Relaxed structures from a DFT study of a Ga dangling bond (backed by three N) near the interface of SiO2 on the polar faces of Al0.25Ga0.75N

They can include metastable forms and reference structures, such as a clean host or a free molecule. Learned potentials proposed many of the starting structures, and made any amorphous part.

A reaction's end (Al20ClGa59H5N75O73Si33), relaxed in HSE06:
266
Lattice="11.4786 0 0 -0.4415 11.4701 0 0.8757 -0.6175 24.9292" pbc="T T T"
N 8.467 7.197 0.499
N 2.278 8.848 0.451
N 4.599 11.068 0.58
N 9.374 4.17 0.676
N 6.215 4.905 0.742
N 3.277 5.728 0.706
N 0.137 6.454 0.695
N 5.402 7.944 0.678
N 1.011 3.402 0.844
N 10.724 9.567 0.843
N 7.752 10.334 0.84
N 1.846 0.416 0.887
N 10.344 1.149 0.93
N 7.192 1.917 0.865
N 4.107 2.706 0.957
Ga 8.002 5.42 1.244
Ga 10.267 7.717 1.226
Ga 4.072 9.307 1.208
Ga 6.762 0.096 1.34
Ga 3.72 0.855 1.297
Ga 11.128 4.706 1.322
Ga 1.899 7.037 1.254
Ga 7.19 8.527 1.304
Al 1.021 10.066 1.276
Ga 8.979 2.406 1.394
Ga 2.764 3.986 1.413
Al 4.996 6.186 1.368
Al 9.457 10.865 1.42
Al 0.564 1.667 1.456
Ga 5.881 3.183 1.499
N 8.001 5.455 3.23
N 1.947 7.01 3.242
N 10.242 7.719 3.202
N 7.127 8.491 3.247
N 4.081 9.229 3.208
N 1.073 9.978 3.192
N 6.742 0.095 3.287
N 3.703 0.86 3.274
N 0.598 1.654 3.317
N 8.936 2.415 3.336
N 2.782 4.004 3.348
N 11.139 4.695 3.267
N 4.979 6.224 3.271
N 9.41 10.798 3.291
N 5.878 3.214 3.41
Ga 1.926 0.329 3.844
Ga 10.746 9.502 3.834
Ga 10.287 1.131 3.895
Ga 4.091 2.66 3.936
Ga 1.005 3.451 3.925
Ga 9.36 4.218 3.904
Al 6.29 4.98 3.916
Al 3.238 5.749 3.9
Ga 0.138 6.482 3.852
Ga 8.476 7.226 3.876
Al 5.395 7.992 3.859
Al 2.361 8.755 3.861
Ga 7.623 10.28 3.896
Ga 4.546 11.022 3.903
Ga 7.173 1.875 3.956
N 1.912 0.331 5.787
N 10.275 1.118 5.825
N 9.406 4.222 5.848
N 6.292 4.97 5.814
N 3.209 5.743 5.808
N 0.158 6.444 5.824
N 8.477 7.243 5.825
N 5.387 8.022 5.773
N 2.383 8.723 5.785
N 10.729 9.505 5.779
N 7.578 10.309 5.849
N 7.147 1.834 5.891
N 4.081 2.648 5.881
N 0.971 3.455 5.856
N 4.567 11.002 5.866
Ga 0.583 1.622 6.392
Ga 8.938 2.405 6.419
Al 11.147 4.693 6.428
Al 1.899 6.97 6.392
Ga 10.261 7.724 6.409
Al 4.117 9.252 6.438
Ga 1.024 10.012 6.387
Ga 9.383 10.786 6.399
Al 6.726 0.08 6.481
Ga 3.673 0.831 6.452
Ga 5.864 3.184 6.486
Ga 2.753 3.951 6.457
Ga 8.046 5.463 6.507
Ga 4.984 6.247 6.495
Ga 7.145 8.513 6.49
N 0.617 1.576 8.315
N 8.925 2.396 8.328
N 11.139 4.651 8.315
N 1.903 6.933 8.298
N 10.226 7.723 8.344
N 1.025 10.047 8.337
N 9.385 10.778 8.329
N 6.713 0.093 8.381
N 3.638 0.866 8.404
N 5.832 3.219 8.446
N 2.783 3.9 8.424
N 4.153 9.224 8.354
N 7.997 5.438 8.462
N 5.029 6.241 8.501
N 7.109 8.49 8.457
Al 1.893 0.339 8.919
Ga 10.282 1.126 8.876
Al 4.103 2.633 8.934
Ga 0.084 6.449 8.905
Ga 2.359 8.734 8.863
Ga 10.704 9.501 8.929
Ga 7.181 1.888 9.016
Ga 0.963 3.355 8.982
Ga 9.369 4.154 9.011
Ga 3.249 5.69 9.009
Ga 7.625 10.294 9.023
Al 6.292 4.944 9.143
Ga 8.47 7.233 9.096
Ga 4.515 11.031 9.058
Al 5.404 8.009 9.153
N 10.307 1.196 10.743
N 1.862 0.281 10.801
N 4.082 2.647 10.8
N 0.121 6.464 10.821
N 2.328 8.648 10.805
N 9.4 4.091 10.934
N 10.727 9.499 10.88
N 7.243 1.889 10.951
N 0.942 3.263 10.962
N 8.487 7.24 11.038
N 7.707 10.333 10.957
N 6.299 4.932 11.109
N 3.171 5.682 11.081
N 5.338 8.068 11.123
N 4.455 11.012 11.056
Al 1.826 6.93 11.214
Ga 1.032 9.968 11.239
Ga 2.708 3.824 11.324
Ga 9.524 10.903 11.408
Ga 3.6 0.916 11.514
Al 9.014 2.327 11.527
Ga 11.163 4.662 11.496
Ga 6.749 0.116 11.587
Al 0.528 1.407 11.602
Ga 5.848 3.077 11.594
Ga 8.157 5.411 11.684
Ga 10.281 7.731 11.678
Ga 7.216 8.581 11.726
Al 3.92 9.271 11.691
Ga 4.995 6.235 11.836
O 11.189 0.217 12.88
O 5.33 2.207 13.126
O 9.297 1.962 13.205
O 11.5 5.158 13.211
H 10.559 7.898 13.183
O 2.91 9.285 13.179
O 6.842 -0.129 13.345
Cl 2.279 1.723 13.273
O 8.829 5.338 13.365
O 7.457 8.913 13.506
O 4.978 6.177 13.664
Si 10.138 0.848 14.015
Si 10.214 5.268 14.178
Si 7.31 10.355 14.222
O 8.789 11.048 14.453
Si 5.418 2.49 14.706
Si 3.096 9.323 14.805
O 6.615 3.583 14.859
O 3.947 10.666 15.003
O 3.975 3.071 15.148
Si 4.368 6.47 15.131
O 11.004 1.487 15.223
O 10.3 3.981 15.15
O 10.272 6.547 15.2
O 3.881 7.998 15.223
O 3.062 5.489 15.328
O 1.348 3.396 15.647
O 6.52 10.305 15.641
O 5.772 1.252 15.683
O 1.793 9.393 15.77
Si 5.606 -0.333 15.942
Si 11.283 2.955 15.884
Si 2.849 3.967 15.859
O 7.998 5.542 16.018
Si 7.367 4.045 16.198
Si 9.144 6.665 16.341
O 5.353 6.346 16.434
O 8.714 8.232 16.507
O 8.392 2.917 16.724
O 10.928 9.693 16.699
Si 0.976 9.395 17.17
O 3.133 3.899 17.424
O 6.247 4.133 17.375
Si 9.478 9.39 17.354
O 4.705 10.772 17.438
O 10.865 2.928 17.463
O 8.572 10.711 17.608
Si 5.83 5.63 17.821
O 9.7 6.242 17.802
Si 9.337 2.884 18.044
O 1.084 7.982 17.996
O 1.479 10.573 18.198
O 7.149 6.197 18.616
Si 3.25 4.669 18.815
Si 8.516 0.039 18.948
O 9.098 1.536 18.878
O 4.596 5.577 18.857
O 9.847 8.889 18.855
Si 5.388 -0.327 18.981
O 8.915 4.121 19.015
O 1.969 5.63 18.99
Si 8.686 5.728 18.958
O 6.937 0.052 19.128
O 4.545 1.022 19.275
Si 1.486 7.128 19.328
Si 1.692 -0.352 19.721
O 3.346 3.483 19.887
O 4.522 9.842 19.871
O 2.083 1.2 19.955
O 2.738 7.874 20.018
O 11.194 10.86 20.12
Si 3.536 1.914 20.17
Si 9.963 9.824 20.173
O 8.652 10.748 20.263
O 9.112 6.398 20.355
O 11.736 6.925 20.387
Si 3.323 9.189 20.743
O 2.148 10.298 20.787
Si 10.319 7.135 21.126
O 10.106 8.726 21.33
O 4.201 1.942 21.64
O 5.786 -0.182 22.09
O 3.647 8.754 22.283
Si 5.195 1.193 22.64
O 10.181 6.513 22.653
O 5.364 4.261 23.196
O 1.582 7.312 23.233
O 6.154 8.659 23.155
O 11.479 4.271 23.286
O 2.753 4.721 23.336
O 10.184 1.93 23.379
O 6.378 1.982 23.419
O 8.769 4.119 23.372
O 7.408 6.285 23.394
O 1.539 0.888 23.52
O 4.666 6.65 23.541
Ga 5.998 10.396 23.509
O 8.183 -0.539 23.577
Si 2.693 8.4 23.563
O 8.723 8.357 23.559
O 10.316 10.37 23.642
Ga 7.005 3.753 23.723
Ga 1.183 5.579 23.667
Si 8.961 6.778 23.691
O 1.95 9.86 23.706
O 4.124 0.601 23.786
Si 10.193 3.474 23.788
Si 4.2 5.109 23.831
Si 6.148 7.257 23.829
Ga 11.266 0.612 23.877
Si 8.841 9.878 24.004
Si 2.688 -0.063 24.061
H 1.915 2.76 24.75
H 8.025 1.271 24.771
H 11.551 9.049 24.753
H 5.103 2.132 24.876
